Relaxed structures: Ag2HgO4

In Ag2HgO4, a fraction x of the Ag atoms was replaced by Au. Every composition used one cell of 14 atoms with 4 of these sites, and the atoms and the lattice relaxed.

Ag2HgO4 (I41/a), relaxed in PBEsol (VASP):
{"group": "I4_1/a", "origin": 2, "cell": {"a": 5.935, "c": 10.086}, "sites": [["Ag", "8d", 0, 0, 0.5], ["Hg", "4a", 0, 0.25, 0.125], ["O", "16f", 0.1541, 0.0442, 0.3264]]}

AgAuHgO4 (P-1), relaxed in PBEsol (VASP):
{"group": "P-1", "cell": {"a": 5.963, "b": 5.967, "c": 6.593, "alpha": 116.64, "beta": 116.88, "gamma": 90.03}, "sites": [["Ag", "1a", 0, 0, 0], ["Ag", "1f", 0.5, 0, 0.5], ["Au", "1d", 0.5, 0, 0], ["Au", "1h", 0.5, 0.5, 0.5], ["Hg", "2i", 0.1202, 0.3755, 0.7498], ["O", "2i", 0.1308, 0.3298, 0.3449], ["O", "2i", 0.1677, 0.785, 0.1582], ["O", "2i", 0.287, 0.9939, 0.6619], ["O", "2i", 0.4895, 0.371, 0.1588]]}

AgAu3Hg2O8 (P-1), relaxed in PBEsol (VASP):
{"group": "P-1", "cell": {"a": 5.978, "b": 5.992, "c": 6.602, "alpha": 116.75, "beta": 116.47, "gamma": 90.62}, "sites": [["Ag", "1g", 0, 0.5, 0.5], ["Au", "1a", 0, 0, 0], ["Au", "1c", 0, 0.5, 0], ["Au", "1h", 0.5, 0.5, 0.5], ["Hg", "2i", 0.3741, 0.1286, 0.7519], ["O", "2i", 0.0056, 0.127, 0.338], ["O", "2i", 0.2138, 0.5077, 0.8414], ["O", "2i", 0.3301, 0.7107, 0.3416], ["O", "2i", 0.3738, 0.1668, 0.1623]]}

Au2HgO4 (I41/a), relaxed in PBEsol (VASP):
{"group": "I4_1/a", "origin": 2, "cell": {"a": 6.005, "c": 10.185}, "sites": [["Au", "8d", 0, 0, 0.5], ["Hg", "4a", 0, 0.25, 0.125], ["O", "16f", 0.1641, 0.0411, 0.3308]]}
